Relaxed structures from a DFT study of interstitial H in amorphous In-Zn oxide (In:Zn = 1:2)

They can include metastable forms and reference structures, such as a clean host or a free molecule. Learned potentials proposed many of the starting structures, and made any amorphous part.

A periodic cell (In24O84Zn48), relaxed in r2SCAN:
156
Lattice="12.4829 0 0 0 12.4829 0 0 0 12.4829" pbc="T T T"
Zn 2.627 0.054 0.119
O 12.21 11.889 0.116
In 4.86 7.917 0.287
O 11.681 2.933 0.613
O 8.179 3.803 0.643
O 2.331 4.502 0.619
In 8.263 9.026 0.628
O 11.692 8.367 0.705
O 9.383 0.787 0.84
O 8.908 6.868 0.758
O 7.439 11.087 0.8
Zn 5.546 11.408 0.811
Zn 11.301 1.007 0.877
O 2.822 7.731 0.946
O 2.267 10.782 1.014
O 2.224 1.62 1.139
O 5.111 2.796 1.133
O 5.709 6.035 1.132
Zn 9.993 3.648 1.233
O 11.135 5.501 1.331
Zn 4.249 4.563 1.399
In 0.469 4.508 1.584
O 5.112 9.625 1.697
Zn 6.865 3.135 1.993
In 0.541 11.4 2.12
Zn 3.86 1.686 2.202
Zn 12.332 7.886 2.389
In 8.284 12.241 2.357
O 4.735 12.401 2.449
O 12.19 0.752 2.671
O 8.409 8.899 2.701
In 9.503 6.19 2.75
O 0.963 6.379 2.832
Zn 2.751 7.249 2.83
In 3.513 10.637 2.779
O 7.428 1.531 3.106
O 9.675 4.031 3.115
O 3.705 5.548 3.09
Zn 6.538 9.41 3.109
Zn 5.71 6.065 3.161
O 12.334 9.727 3.227
O 9.892 11.428 3.288
Zn 1.244 1.721 3.367
O 0.615 3.681 3.468
O 6.249 4.25 3.475
O 1.983 11.8 3.63
O 10.875 7.446 3.748
O 3.062 2.39 3.847
In 10.161 9.476 3.788
O 2.9 8.905 3.9
O 6.87 11.239 3.893
Zn 5.859 0.528 3.958
O 5.693 7.842 3.968
Zn 10.982 0.235 4.118
Zn 8.72 2.607 4.101
Zn 11.3 3.608 4.19
In 2.609 4.391 4.413
O 8.383 6.281 4.449
Zn 0.096 6.04 4.533
Zn 1.117 9.276 4.708
O 10.473 1.982 4.825
Zn 7.015 7.293 5.294
Zn 4.31 8.472 5.291
In 5.947 3.684 5.429
Zn 1.307 12.088 5.442
O 5.367 1.539 5.525
O 11.005 5.048 5.542
O 1.05 1.599 5.57
O 0.441 7.683 5.657
Zn 7.157 10.783 5.704
O 7.963 3.113 5.829
O 11.715 12.075 5.797
O 1.318 5.106 5.89
Zn 11.009 7.52 5.912
O 10.279 9.424 5.911
In 3.137 1.827 6
O 3.924 3.864 6.074
In 8.852 5.134 6.147
O 3.78 6.914 6.282
O 7.154 8.969 6.277
O 1.149 10.326 6.341
O 6.642 5.596 6.359
O 3.26 12.295 6.481
In 11.615 1.518 6.606
O 4.609 9.887 6.624
Zn 8.032 1.419 6.859
Zn 11.678 10.503 6.884
Zn 5.159 12.478 6.899
In 1.842 6.872 7.034
O 7.116 12.16 7.017
Zn 12.214 4.768 7.065
Zn 8.869 8.753 7.123
O 9.645 6.96 7.151
Zn 5.202 6.279 7.434
In 2.831 10.437 7.544
O 9.829 1.261 7.651
O 11.941 3.131 7.95
Zn 3.367 4.167 7.957
Zn 5.983 9.41 7.962
O 2.675 2.346 8.147
O 8.958 4.629 8.231
O 12.3 6.359 8.34
O 2.095 8.526 8.447
O 5.087 0.864 8.714
O 7.515 2.04 8.716
Zn 9.395 2.873 8.721
O 5.289 4.511 8.664
O 2.556 5.695 8.72
Zn 5.715 2.653 8.845
O 5.415 7.651 8.84
O 11.577 10.082 8.766
O 8.185 9.061 8.883
O 12.213 0.469 9.081
In 10.06 6.268 9.128
In 0.88 2.229 9.195
Zn 7.253 4.905 9.208
O 5.921 10.674 9.445
O 2.732 11.393 9.393
In 6.99 12.467 9.368
Zn 10.333 0.626 9.471
In 0.217 8.377 9.54
Zn 3.408 0.957 9.594
In 3.457 7.456 9.756
Zn 0.783 5.409 9.852
In 9.766 9.871 9.876
Zn 7.019 7.959 10.001
O 8.985 11.869 10
O 8.129 6.342 10.251
O 10.72 7.951 10.306
In 0.788 11.675 10.327
Zn 4.337 10.782 10.498
O 9.896 2.35 10.556
O 0.837 3.649 10.696
Zn 4.755 4.473 10.727
O 11.037 5.291 10.752
O 1.853 0.964 10.862
O 4 2.7 10.879
O 1.328 7.027 10.852
O 6.713 4.099 10.952
O 0.648 9.78 11.106
Zn 11.36 3.449 11.219
O 3.793 9.038 11.199
O 4.169 6.192 11.312
O 7.025 0.967 11.371
Zn 8.089 2.608 11.475
Zn 5.282 1.646 11.94
O 6.771 8.133 11.938
Zn 8.606 12.135 11.948
O 4.446 12.211 11.924
Zn 2.261 2.78 11.971
O 9.637 10.102 11.971
Zn 2.372 6.215 12.25
In 10.82 6.808 12.165
In 7.385 5.701 12.251
Zn 2.112 9.212 12.283
Zn 11.546 10.077 12.395

A periodic cell (HIn24O84Zn48, charge +1), relaxed in r2SCAN:
157
Lattice="12.4829 0 0 0 12.4829 0 0 0 12.4829" pbc="T T T"
Zn 2.58 0.043 0.016
In 4.846 7.908 0.268
O 12.182 11.925 0.268
In 8.281 9.066 0.514
O 8.128 3.826 0.643
O 2.278 4.54 0.634
O 8.909 6.956 0.562
O 11.589 3.02 0.706
O 7.423 11.06 0.787
Zn 5.523 11.401 0.768
O 9.384 0.708 0.917
O 2.802 7.751 0.906
O 11.416 8.45 0.868
Zn 11.277 1.073 0.963
O 2.317 10.814 1.03
O 2.182 1.593 1.068
O 5.061 2.787 1.13
O 5.686 6.029 1.072
Zn 9.924 3.879 1.248
Zn 4.198 4.551 1.381
O 11.027 5.586 1.451
In 0.419 4.58 1.618
O 5.114 9.606 1.667
Zn 6.83 3.092 1.99
In 0.637 11.525 2.146
Zn 3.764 1.68 2.184
Zn 12.357 8.021 2.434
In 8.23 12.189 2.369
O 4.709 12.419 2.388
In 9.467 6.808 2.583
O 8.522 8.868 2.654
O 12.183 0.819 2.767
O 0.92 6.465 2.809
Zn 2.738 7.264 2.788
In 3.556 10.635 2.788
Zn 6.556 9.364 3.047
O 7.37 1.483 3.113
O 3.681 5.57 3.072
Zn 5.701 6.025 3.099
O 9.51 3.819 3.21
O 12.357 9.858 3.272
O 6.19 4.214 3.445
Zn 1.157 1.826 3.543
O 0.549 3.792 3.524
H 8.95 4.576 3.52
O 9.631 11.534 3.7
O 2.053 11.799 3.681
O 3.016 2.429 3.85
O 6.762 11.179 3.83
Zn 5.781 0.501 3.926
O 10.896 7.605 3.853
O 5.755 7.788 3.921
O 2.934 8.89 3.891
In 10.254 9.628 3.918
Zn 11.025 0.223 4.19
Zn 8.71 2.269 4.236
O 8.425 6.067 4.207
Zn 11.254 3.595 4.261
In 2.656 4.431 4.457
Zn 0.127 6.025 4.531
Zn 1.165 9.282 4.717
O 10.508 1.965 4.924
Zn 7.157 7.245 5.162
Zn 4.36 8.401 5.247
In 5.962 3.648 5.397
O 5.342 1.528 5.5
O 11.005 5.071 5.542
Zn 1.369 12.077 5.481
O 1.065 1.614 5.624
Zn 7.211 10.794 5.626
O 0.487 7.671 5.659
O 7.96 3.084 5.843
O 11.805 12.054 5.842
O 1.335 5.101 5.933
In 3.152 1.838 6.029
Zn 11.066 7.521 5.969
O 10.386 9.442 6.035
O 3.957 3.877 6.099
In 8.875 5.107 6.14
O 7.26 8.944 6.137
O 6.71 5.603 6.255
O 3.776 6.904 6.319
O 1.215 10.283 6.375
O 3.282 12.289 6.493
O 4.674 9.831 6.566
In 11.649 1.469 6.712
Zn 8.028 1.393 6.903
Zn 5.183 12.479 6.887
Zn 11.779 10.503 6.961
O 7.118 12.134 6.977
Zn 12.207 4.755 7.073
In 1.831 6.867 7.079
O 9.627 6.935 7.118
Zn 8.903 8.755 7.113
Zn 5.276 6.254 7.348
In 2.927 10.383 7.509
O 9.814 1.272 7.676
Zn 6.09 9.434 7.877
O 11.939 3.146 7.993
Zn 3.338 4.204 7.976
O 2.671 2.374 8.158
O 8.929 4.614 8.221
O 12.275 6.344 8.373
O 2.091 8.475 8.546
O 5.271 4.532 8.634
O 5.077 0.871 8.706
O 7.492 2.038 8.735
O 5.509 7.653 8.739
Zn 5.693 2.666 8.828
Zn 9.38 2.877 8.757
O 2.509 5.712 8.818
O 8.198 9.126 8.84
O 11.717 10.169 8.88
O 12.196 0.486 8.961
In 9.995 6.259 9.142
In 0.884 2.223 9.227
Zn 7.216 4.9 9.184
O 2.758 11.328 9.336
O 5.919 10.667 9.388
In 6.97 12.474 9.395
Zn 10.333 0.637 9.486
Zn 3.4 0.942 9.588
In 0.22 8.32 9.635
In 3.63 7.467 9.659
Zn 0.729 5.356 9.867
In 9.795 9.914 9.852
Zn 7.044 8.025 9.975
O 8.969 11.889 9.981
In 0.772 11.555 10.091
O 8.046 6.361 10.185
O 10.677 7.972 10.258
Zn 4.353 10.763 10.465
O 9.865 2.31 10.588
O 0.771 3.616 10.747
Zn 4.713 4.461 10.732
O 1.796 0.86 10.774
O 10.792 5.226 10.808
O 3.941 2.695 10.886
O 6.671 4.093 10.932
O 0.739 6.836 11.194
O 3.789 9.012 11.15
O 0.648 9.774 11.18
Zn 11.301 3.43 11.268
O 4.068 6.191 11.273
O 7.006 0.962 11.401
Zn 8.05 2.617 11.478
Zn 5.244 1.643 11.946
O 6.726 8.196 11.885
O 9.655 10.191 11.927
O 4.431 12.196 11.867
Zn 2.222 2.808 11.996
Zn 8.634 12.151 11.951
In 11.035 6.823 12.117
In 7.386 5.708 12.196
Zn 2.286 6.257 12.205
Zn 2.167 9.289 12.299
Zn 11.544 10.141 12.474

A periodic cell (HIn24O84Zn48, charge +1), relaxed in HSE06:
157
Lattice="12.4829 0 0 0 12.4829 0 0 0 12.4829" pbc="T T T"
In 4.848 7.913 0.252
O 12.164 11.909 0.34
In 8.278 9.067 0.514
O 8.123 3.828 0.645
O 2.249 4.553 0.636
O 8.893 6.954 0.573
O 11.581 3.033 0.715
O 11.43 8.441 0.839
O 7.426 11.059 0.807
Zn 5.519 11.398 0.786
O 9.379 0.707 0.919
O 2.818 7.763 0.893
Zn 11.275 1.074 0.993
O 2.196 1.595 1.025
O 2.302 10.817 1.035
O 5.048 2.782 1.141
O 5.683 6.032 1.051
Zn 9.919 3.896 1.263
Zn 4.179 4.542 1.386
O 11.023 5.601 1.451
In 0.403 4.587 1.626
O 5.104 9.6 1.67
Zn 6.817 3.09 1.997
Zn 3.736 1.662 2.186
In 0.632 11.526 2.173
Zn 12.334 8.018 2.425
In 8.243 12.19 2.37
O 4.692 12.406 2.405
In 9.455 6.822 2.583
O 8.526 8.87 2.641
O 12.194 0.824 2.793
O 0.916 6.472 2.794
Zn 2.732 7.261 2.767
In 3.54 10.622 2.772
Zn 6.556 9.371 3.041
O 7.384 1.476 3.112
O 3.675 5.566 3.074
Zn 5.696 6.026 3.079
O 9.498 3.839 3.22
O 12.352 9.851 3.274
O 0.52 3.825 3.534
O 6.19 4.218 3.457
H 8.957 4.603 3.539
Zn 1.119 1.868 3.591
O 9.654 11.524 3.67
O 2.05 11.759 3.69
O 10.882 7.614 3.837
O 6.782 11.18 3.832
Zn 5.796 0.492 3.919
O 2.993 2.444 3.852
O 5.768 7.783 3.919
O 2.935 8.883 3.877
In 10.262 9.628 3.913
Zn 11.021 0.226 4.204
Zn 8.701 2.296 4.241
O 8.444 6.074 4.215
Zn 11.226 3.61 4.278
In 2.683 4.437 4.471
Zn 0.162 6.013 4.527
Zn 1.167 9.271 4.713
O 10.501 1.966 4.934
Zn 7.159 7.245 5.164
Zn 4.35 8.378 5.232
In 5.967 3.649 5.398
O 5.338 1.538 5.484
Zn 1.368 12.078 5.482
O 1.071 1.606 5.64
O 10.998 5.088 5.553
Zn 7.213 10.793 5.63
O 0.487 7.656 5.662
O 7.955 3.096 5.854
O 1.355 5.098 5.926
Zn 11.052 7.502 5.943
O 11.803 12.061 5.856
In 3.153 1.835 6.019
O 10.382 9.429 6.02
O 3.968 3.864 6.094
O 7.264 8.947 6.148
In 8.868 5.117 6.156
O 6.711 5.603 6.257
O 3.765 6.894 6.321
O 1.22 10.281 6.369
O 3.298 12.298 6.493
O 4.663 9.804 6.556
In 11.642 1.467 6.714
Zn 5.195 0.047 6.905
Zn 8.032 1.399 6.922
Zn 11.776 10.486 6.945
O 7.121 12.143 6.969
Zn 12.212 4.761 7.07
In 1.828 6.862 7.082
O 9.629 6.929 7.131
Zn 8.905 8.744 7.118
Zn 5.267 6.249 7.349
In 2.938 10.384 7.473
O 9.82 1.293 7.684
Zn 6.076 9.424 7.87
O 11.978 3.133 7.968
Zn 3.348 4.187 7.979
O 2.672 2.36 8.152
O 8.93 4.626 8.231
O 12.278 6.334 8.374
O 2.081 8.46 8.546
O 5.276 4.528 8.638
O 5.094 0.868 8.732
O 5.504 7.649 8.747
O 7.497 2.03 8.751
Zn 9.366 2.886 8.769
O 2.52 5.71 8.806
Zn 5.705 2.662 8.92
O 8.227 9.114 8.856
O 11.715 10.156 8.873
O 12.197 0.481 8.954
In 0.888 2.207 9.216
Zn 7.217 4.917 9.191
In 9.992 6.265 9.152
O 2.774 11.302 9.298
O 5.938 10.671 9.374
In 6.983 12.469 9.403
Zn 10.331 0.648 9.487
Zn 3.396 0.931 9.564
In 0.222 8.313 9.643
In 3.623 7.474 9.651
Zn 0.745 5.357 9.862
In 9.805 9.912 9.857
Zn 7.048 8.03 9.982
In 0.794 11.528 10.009
O 8.978 11.883 9.986
O 8.045 6.363 10.209
O 10.688 7.969 10.253
Zn 4.37 10.762 10.451
O 9.874 2.318 10.589
O 1.793 0.82 10.733
O 0.772 3.599 10.723
Zn 4.719 4.485 10.727
O 10.783 5.237 10.815
O 3.954 2.708 10.873
O 6.673 4.094 10.93
O 3.793 9.013 11.136
O 0.742 6.837 11.183
O 0.653 9.799 11.156
Zn 11.309 3.441 11.274
O 4.058 6.207 11.26
O 7.001 0.961 11.398
Zn 8.057 2.606 11.487
O 6.721 8.229 11.891
O 9.647 10.174 11.92
O 4.431 12.184 11.869
Zn 5.226 1.632 11.952
Zn 2.228 2.824 11.983
Zn 8.628 12.141 11.959
In 11.025 6.824 12.114
In 7.392 5.694 12.204
Zn 2.286 6.271 12.207
Zn 2.176 9.309 12.285
Zn 2.561 0.031 12.475
Zn 11.543 10.145 12.464

A periodic cell (HIn24O84Zn48, charge +1), relaxed in r2SCAN:
157
Lattice="12.4829 0 0 0 12.4829 0 0 0 12.4829" pbc="T T T"
Zn 2.477 0.064 0.067
O 12.309 11.877 0.192
In 4.922 7.939 0.313
O 11.514 2.865 0.578
O 8.092 3.732 0.589
In 8.414 9.009 0.622
O 2.166 4.587 0.679
O 9.028 6.839 0.711
O 7.455 11.136 0.806
Zn 5.547 11.437 0.802
Zn 11.411 0.925 0.882
O 11.449 8.496 0.865
O 9.414 0.883 0.958
O 2.873 7.769 0.959
O 2.175 1.675 1.072
O 5.134 2.7 1.125
O 2.288 10.818 1.083
O 5.934 6.122 1.173
Zn 9.679 2.909 1.284
O 11.435 5.757 1.428
In 0.318 4.247 1.506
Zn 4.847 4.531 1.683
O 5.111 9.665 1.704
Zn 6.914 2.945 1.952
H 2.784 5.149 2.061
Zn 3.772 1.696 2.176
In 0.544 11.349 2.214
Zn 12.313 7.755 2.361
In 8.284 12.165 2.423
O 4.737 12.457 2.45
In 9.664 6.041 2.631
O 12.193 0.735 2.721
O 8.412 8.973 2.692
O 3.433 5.377 2.805
In 3.545 10.714 2.824
Zn 2.779 7.396 2.855
O 9.729 3.894 2.993
Zn 6.475 6.167 3.106
O 1.083 6.523 3.095
Zn 6.535 9.432 3.087
O 7.464 1.495 3.154
O 6.09 4.233 3.328
O 12.367 9.669 3.295
O 9.929 11.404 3.317
Zn 1.232 1.658 3.482
O 0.578 3.66 3.467
O 1.998 11.877 3.673
O 10.827 7.38 3.829
In 10.208 9.432 3.767
O 3.039 2.403 3.86
O 6.837 11.264 3.906
Zn 5.827 0.559 3.97
O 5.749 7.828 3.959
O 2.967 8.989 3.96
Zn 10.991 0.208 4.178
Zn 8.758 2.563 4.153
Zn 11.292 3.565 4.213
O 8.214 6.179 4.162
In 2.448 4.372 4.427
Zn 0.019 6.101 4.614
Zn 1.139 9.222 4.751
O 10.475 1.954 4.882
In 5.871 3.733 5.345
Zn 7.1 7.386 5.321
Zn 4.365 8.441 5.291
O 5.346 1.6 5.527
O 10.922 5.011 5.529
Zn 1.336 12.089 5.5
O 1.046 1.63 5.62
Zn 7.153 10.846 5.713
O 7.889 3.173 5.775
O 0.41 7.719 5.792
O 11.764 12.076 5.844
O 10.32 9.479 5.932
In 3.13 1.864 6.03
O 3.865 3.942 6.044
O 1.246 5.107 5.964
Zn 10.996 7.581 5.98
In 8.804 5.163 6.083
O 6.634 5.652 6.255
O 3.736 6.948 6.34
O 7.22 9.032 6.276
O 1.195 10.309 6.374
O 3.27 12.317 6.496
O 4.665 9.876 6.609
In 11.619 1.499 6.683
Zn 5.152 0.045 6.913
Zn 7.975 1.507 6.876
Zn 11.737 10.497 6.92
O 7.094 12.221 7.026
Zn 12.117 4.773 7.092
In 1.801 6.864 7.117
O 9.554 6.989 7.089
Zn 8.924 8.865 7.154
Zn 5.214 6.29 7.389
In 2.897 10.401 7.522
O 9.769 1.302 7.634
O 11.875 3.153 8.013
Zn 3.311 4.229 7.969
Zn 6.04 9.458 7.956
O 2.646 2.401 8.159
O 8.906 4.675 8.178
O 12.244 6.354 8.382
O 5.24 4.57 8.63
O 2.106 8.496 8.561
O 5.061 0.903 8.732
O 7.473 2.119 8.742
Zn 9.419 2.946 8.679
Zn 5.654 2.705 8.837
O 5.503 7.669 8.803
O 2.507 5.734 8.851
O 8.23 9.167 8.892
O 11.698 10.184 8.857
O 12.175 0.511 8.979
Zn 7.202 4.974 9.146
In 9.994 6.317 9.119
In 0.856 2.252 9.241
O 2.76 11.357 9.348
In 6.984 0.024 9.365
O 5.925 10.703 9.443
Zn 10.302 0.681 9.452
Zn 3.369 0.949 9.576
In 0.226 8.354 9.624
In 3.61 7.488 9.726
Zn 0.702 5.387 9.901
In 9.809 9.961 9.912
Zn 7.064 8.078 10.026
O 8.972 11.933 10.022
In 0.767 11.589 10.107
O 8.081 6.409 10.174
O 10.693 8.009 10.281
O 9.816 2.361 10.524
Zn 4.347 10.813 10.507
O 1.797 0.896 10.781
O 0.764 3.641 10.762
Zn 4.725 4.521 10.769
O 10.832 5.277 10.763
O 3.969 2.746 10.881
O 6.68 4.197 10.908
Zn 11.241 3.474 11.217
O 0.802 6.896 11.176
O 3.84 9.043 11.197
O 0.708 9.783 11.155
Zn 7.963 2.672 11.293
O 6.99 0.977 11.37
O 4.106 6.236 11.359
Zn 5.211 1.605 11.918
O 4.378 12.214 11.941
Zn 2.296 2.895 11.996
O 6.833 8.21 11.955
O 9.676 10.239 11.988
Zn 8.58 12.221 11.988
In 11.097 6.84 12.12
In 7.538 5.72 12.191
Zn 2.289 6.281 12.276
Zn 2.209 9.305 12.328
Zn 11.594 10.122 12.424

A periodic cell (HIn24O84Zn48, charge +1), relaxed in HSE06:
157
Lattice="12.4829 0 0 0 12.4829 0 0 0 12.4829" pbc="T T T"
Zn 2.465 0.046 0.031
In 4.923 7.941 0.295
O 12.281 11.856 0.298
O 11.523 2.877 0.598
O 8.088 3.727 0.593
In 8.404 9.008 0.617
O 2.13 4.597 0.686
O 9.006 6.839 0.723
O 11.476 8.482 0.818
O 7.456 11.152 0.821
Zn 5.541 11.435 0.81
Zn 11.416 0.938 0.933
O 2.892 7.775 0.937
O 9.416 0.881 0.982
O 2.183 1.66 1.027
O 5.122 2.7 1.137
O 2.287 10.816 1.083
O 5.931 6.119 1.164
Zn 9.682 2.92 1.292
O 11.387 5.744 1.413
In 0.299 4.283 1.529
Zn 4.841 4.534 1.704
O 5.107 9.658 1.699
Zn 6.9 2.939 1.956
H 2.76 5.127 2.065
Zn 3.741 1.678 2.167
In 0.56 11.36 2.236
Zn 12.271 7.79 2.365
In 8.278 12.17 2.431
O 4.716 12.445 2.453
In 9.657 6.048 2.637
O 8.423 9.005 2.674
O 12.197 0.733 2.772
O 3.4 5.358 2.809
Zn 2.752 7.389 2.821
In 3.54 10.695 2.806
O 9.717 3.903 3.001
O 1.049 6.537 3.038
Zn 6.477 6.171 3.105
Zn 6.537 9.441 3.079
O 7.468 1.498 3.158
O 6.082 4.241 3.338
O 12.331 9.693 3.296
O 9.842 11.428 3.448
Zn 1.189 1.693 3.544
O 0.563 3.695 3.481
O 2.005 11.821 3.691
O 10.802 7.404 3.814
In 10.19 9.453 3.784
O 3.017 2.395 3.859
O 2.958 8.972 3.937
O 6.817 11.266 3.906
Zn 5.822 0.555 3.96
O 5.765 7.832 3.96
Zn 10.988 0.213 4.214
Zn 8.759 2.566 4.165
Zn 11.269 3.587 4.23
O 8.218 6.18 4.165
In 2.46 4.351 4.437
Zn 0.064 6.104 4.598
Zn 1.131 9.224 4.738
O 10.479 1.97 4.909
In 5.878 3.735 5.346
Zn 7.107 7.396 5.32
Zn 4.349 8.415 5.268
O 5.344 1.61 5.517
O 10.917 5.047 5.531
Zn 1.345 12.088 5.509
O 1.062 1.627 5.639
Zn 7.189 10.86 5.703
O 7.887 3.188 5.782
O 0.413 7.707 5.782
O 1.263 5.113 5.947
Zn 10.984 7.554 5.946
O 10.328 9.461 5.937
O 11.78 12.089 5.875
In 3.142 1.853 6.026
O 3.875 3.926 6.034
In 8.797 5.17 6.096
O 6.635 5.657 6.252
O 3.724 6.94 6.343
O 7.242 9.046 6.275
O 1.204 10.3 6.37
O 3.294 12.317 6.494
O 4.661 9.84 6.593
In 11.623 1.502 6.698
Zn 5.172 0.079 6.929
Zn 7.986 1.515 6.889
Zn 11.741 10.482 6.908
O 7.108 12.229 7.02
Zn 12.124 4.781 7.079
In 1.797 6.863 7.117
O 9.557 6.978 7.098
Zn 8.93 8.845 7.164
Zn 5.207 6.287 7.385
In 2.916 10.387 7.482
O 9.779 1.331 7.646
Zn 6.038 9.449 7.94
O 11.928 3.15 7.99
Zn 3.317 4.218 7.964
O 2.655 2.388 8.154
O 8.907 4.687 8.185
O 12.248 6.349 8.377
O 5.247 4.562 8.628
O 2.097 8.481 8.562
Zn 9.401 2.956 8.699
O 5.081 0.899 8.752
O 7.479 2.112 8.755
O 2.515 5.732 8.835
O 5.503 7.664 8.805
Zn 5.666 2.7 8.891
O 8.259 9.153 8.908
O 11.703 10.18 8.856
O 12.179 0.514 8.959
In 9.997 6.32 9.126
In 0.87 2.238 9.233
Zn 7.206 4.988 9.159
O 2.783 11.327 9.298
In 7 0.02 9.371
O 5.946 10.708 9.418
Zn 10.305 0.693 9.454
Zn 3.373 0.936 9.558
In 0.233 8.349 9.637
In 3.61 7.488 9.713
Zn 0.707 5.386 9.893
In 9.818 9.96 9.917
Zn 7.071 8.075 10.031
In 0.792 11.555 9.991
O 8.985 11.931 10.03
O 8.09 6.406 10.202
O 10.707 8.007 10.269
O 9.828 2.37 10.531
Zn 4.369 10.804 10.485
O 1.787 0.839 10.733
O 0.77 3.624 10.741
Zn 4.729 4.53 10.759
O 10.84 5.284 10.761
O 3.971 2.753 10.879
O 6.683 4.201 10.912
O 0.712 9.818 11.13
Zn 11.257 3.48 11.231
O 0.81 6.896 11.163
O 3.843 9.038 11.178
Zn 7.966 2.667 11.301
O 4.099 6.243 11.342
O 6.989 0.978 11.366
Zn 5.198 1.6 11.924
O 4.384 12.201 11.924
Zn 2.293 2.912 11.999
O 6.824 8.237 11.959
O 9.665 10.217 11.98
Zn 8.577 12.225 11.999
In 11.089 6.837 12.114
In 7.541 5.705 12.205
Zn 2.293 6.285 12.272
Zn 2.217 9.322 12.31
Zn 11.592 10.127 12.409

A periodic cell (HIn24O84Zn48, charge +1), relaxed in r2SCAN:
157
Lattice="12.4829 0 0 0 12.4829 0 0 0 12.4829" pbc="T T T"
O 12.279 11.889 0.069
Zn 2.665 0.127 0.224
In 4.894 7.951 0.291
O 8.1 3.751 0.604
O 2.33 4.551 0.624
In 8.375 9.005 0.604
O 11.631 2.957 0.676
O 8.976 6.835 0.698
Zn 11.469 0.989 0.844
O 7.483 11.145 0.813
Zn 5.586 11.46 0.834
O 9.469 0.927 0.903
O 2.823 7.778 0.907
O 11.431 8.489 0.86
O 5.051 2.854 1.135
O 5.771 6.059 1.077
O 2.278 10.825 1.054
O 2.221 1.684 1.253
Zn 9.731 2.973 1.275
Zn 4.228 4.644 1.409
O 11.352 5.729 1.405
In 0.476 4.477 1.587
O 5.112 9.68 1.708
Zn 6.804 3.164 1.977
In 0.521 11.291 2.163
Zn 3.869 1.859 2.347
Zn 12.297 7.702 2.339
In 8.338 12.229 2.381
O 4.701 0.007 2.451
In 9.557 6.077 2.646
O 12.213 0.668 2.652
O 8.408 8.9 2.675
Zn 2.74 7.333 2.782
In 3.535 10.704 2.812
O 1.053 6.302 2.921
O 7.41 1.521 3.043
O 9.611 3.919 2.99
O 3.836 5.728 3.049
Zn 5.872 6.096 3.102
Zn 6.558 9.432 3.089
O 10.003 11.355 3.146
Zn 1.377 1.56 3.28
O 12.399 9.613 3.258
O 0.357 3.449 3.429
O 6.186 4.227 3.496
O 1.993 11.911 3.628
In 10.205 9.4 3.711
O 10.874 7.353 3.79
Zn 5.872 0.531 3.935
O 2.995 2.726 3.924
O 2.913 8.952 3.896
O 6.912 11.269 3.882
O 5.732 7.859 3.967
Zn 10.999 0.171 4.097
Zn 8.637 2.559 4.108
Zn 11.075 3.547 4.218
H 0.959 3.685 4.153
O 8.346 6.194 4.326
Zn 0.068 6.043 4.562
O 10.367 1.863 4.822
In 3.117 4.879 4.754
Zn 1.141 9.223 4.754
Zn 7.106 7.336 5.244
Zn 4.291 8.377 5.251
O 5.337 1.569 5.459
In 6.012 3.647 5.464
O 10.984 4.988 5.532
Zn 1.314 12.079 5.465
O 1.021 1.583 5.552
O 0.448 7.65 5.716
Zn 7.205 10.842 5.698
O 1.307 5.005 5.817
O 11.719 12.048 5.79
O 8.004 3.115 5.852
Zn 11.007 7.56 5.915
O 10.277 9.44 5.856
In 3.066 1.918 5.987
In 8.846 5.17 6.123
O 3.67 6.679 6.111
O 7.164 9.017 6.235
O 4.059 3.84 6.307
O 6.653 5.628 6.321
O 1.165 10.319 6.356
O 3.282 12.349 6.496
In 11.597 1.49 6.585
O 4.484 9.684 6.658
Zn 5.158 0.158 6.912
Zn 8.069 1.432 6.906
Zn 11.678 10.486 6.881
O 7.088 12.21 7.009
Zn 12.191 4.719 7.056
In 1.764 6.814 7.125
O 9.627 6.986 7.122
Zn 8.878 8.805 7.101
Zn 5.178 6.231 7.379
In 2.828 10.48 7.573
O 9.846 1.253 7.679
Zn 5.986 9.441 7.903
O 11.895 3.098 7.956
O 2.59 2.352 8.185
Zn 3.35 4.127 8.186
O 8.941 4.651 8.205
O 12.297 6.312 8.32
O 2.077 8.484 8.517
O 5.081 0.954 8.747
O 7.535 2.077 8.749
Zn 9.466 2.918 8.71
O 5.266 4.591 8.715
O 5.456 7.637 8.75
O 11.558 10.054 8.748
O 2.531 5.734 8.825
O 8.169 9.126 8.846
Zn 5.752 2.729 8.955
In 9.992 6.305 9.128
O 12.202 0.442 9.18
Zn 7.229 4.971 9.154
In 0.809 2.223 9.259
In 6.966 0.011 9.374
O 5.866 10.712 9.377
O 2.714 11.429 9.421
Zn 10.322 0.639 9.508
Zn 3.382 0.991 9.598
In 0.188 8.383 9.583
In 3.584 7.516 9.704
Zn 0.647 5.386 9.903
In 9.749 9.922 9.863
Zn 7.024 8.039 9.996
O 8.943 11.912 10.011
O 8.071 6.394 10.204
O 10.672 7.979 10.292
In 0.812 11.706 10.448
Zn 4.34 10.842 10.51
O 9.872 2.358 10.563
O 10.898 5.264 10.729
O 0.778 3.642 10.752
Zn 4.758 4.551 10.796
O 1.889 1.007 10.941
O 4.003 2.772 10.889
O 6.705 4.136 10.9
O 0.795 6.906 11.148
O 0.666 9.758 11.143
O 3.817 9.068 11.175
Zn 8.023 2.653 11.347
Zn 11.28 3.483 11.307
O 4.089 6.261 11.319
O 6.997 0.986 11.389
O 6.792 8.24 11.925
O 9.641 10.209 11.946
Zn 5.252 1.677 11.969
Zn 2.274 2.824 11.995
O 4.445 12.239 11.957
Zn 8.598 12.221 11.974
In 11.039 6.832 12.117
In 7.471 5.693 12.22
Zn 2.281 6.282 12.211
Zn 2.173 9.293 12.299
Zn 11.535 10.103 12.399
